Relaxed crystal structures

BaPb2P2 (P63/mmc), relaxed in rev-vdW-DF2:
{"group": "P6_3/mmc", "cell": {"a": 4.236, "c": 21.439}, "sites": [["Ba", "2a", 0, 0, 0], ["Pb", "4f", "1/3", "2/3", 0.1601], ["P", "4f", "1/3", "2/3", 0.5948]]}

BaMg2P2 (P-3m1), relaxed in rev-vdW-DF2:
{"group": "P-3m1", "cell": {"a": 4.362, "c": 7.551}, "sites": [["Ba", "1a", 0, 0, 0], ["Mg", "2d", "1/3", "2/3", 0.6238], ["P", "2d", "1/3", "2/3", 0.2747]]}

Li2ZrP2 (P-3m1), relaxed in rev-vdW-DF2:
{"group": "P-3m1", "cell": {"a": 3.842, "c": 6.574}, "sites": [["Zr", "1a", 0, 0, 0], ["Li", "2d", "1/3", "2/3", 0.6247], ["P", "2d", "1/3", "2/3", 0.228]]}

Ba2ZnP2 (Ibam), relaxed in rev-vdW-DF2:
{"group": "Ibam", "cell": {"a": 13.112, "b": 6.737, "c": 6.374}, "sites": [["Ba", "8j", 0.3604, 0.1926, 0], ["Zn", "4a", 0, 0, 0.25], ["P", "8j", 0.1062, 0.2005, 0]]}

Sc2ZrP2 (P-3m1), relaxed in rev-vdW-DF2:
{"group": "P-3m1", "cell": {"a": 3.733, "c": 8.264}, "sites": [["Zr", "1a", 0, 0, 0], ["P", "2d", "1/3", "2/3", 0.1859], ["Sc", "2d", "1/3", "2/3", 0.6524]]}

La2AsP2 (P4/nmm), relaxed in rev-vdW-DF2:
{"group": "P4/nmm", "origin": 2, "cell": {"a": 4.218, "c": 13.962}, "sites": [["As", "2a", 0.75, 0.25, 0], ["La", "2c", 0.25, 0.25, 0.1752], ["P", "2c", 0.25, 0.25, 0.393], ["La", "2c", 0.25, 0.25, 0.6068], ["P", "2c", 0.25, 0.25, 0.8143]]}

Th2AsP2 (P4/nmm), relaxed in rev-vdW-DF2:
{"group": "P4/nmm", "origin": 2, "cell": {"a": 4.071, "c": 14.433}, "sites": [["As", "2a", 0.75, 0.25, 0], ["Th", "2c", 0.25, 0.25, 0.1678], ["P", "2c", 0.25, 0.25, 0.3904], ["Th", "2c", 0.25, 0.25, 0.6009], ["P", "2c", 0.25, 0.25, 0.7941]]}

Zr2BeP2 (P63/mmc), relaxed in rev-vdW-DF2:
{"group": "P6_3/mmc", "cell": {"a": 3.614, "c": 13.657}, "sites": [["Zr", "4f", "1/3", "2/3", 0.1198], ["Be", "2b", 0, 0, 0.25], ["P", "2a", 0, 0, 0], ["P", "2d", "1/3", "2/3", 0.75]]}

Th2SbP2 (P4/nmm), relaxed in rev-vdW-DF2:
{"group": "P4/nmm", "origin": 2, "cell": {"a": 4.152, "c": 14.617}, "sites": [["Sb", "2a", 0.75, 0.25, 0], ["Th", "2c", 0.25, 0.25, 0.1826], ["P", "2c", 0.25, 0.25, 0.3923], ["Th", "2c", 0.25, 0.25, 0.5977], ["P", "2c", 0.25, 0.25, 0.7895]]}

Th2AsP2 (P4/nmm), relaxed in r2SCAN:
{"group": "P4/nmm", "origin": 2, "cell": {"a": 4.08, "c": 14.651}, "sites": [["As", "2a", 0.75, 0.25, 0], ["Th", "2c", 0.25, 0.25, 0.1648], ["P", "2c", 0.25, 0.25, 0.3926], ["Th", "2c", 0.25, 0.25, 0.6016], ["P", "2c", 0.25, 0.25, 0.7931]]}
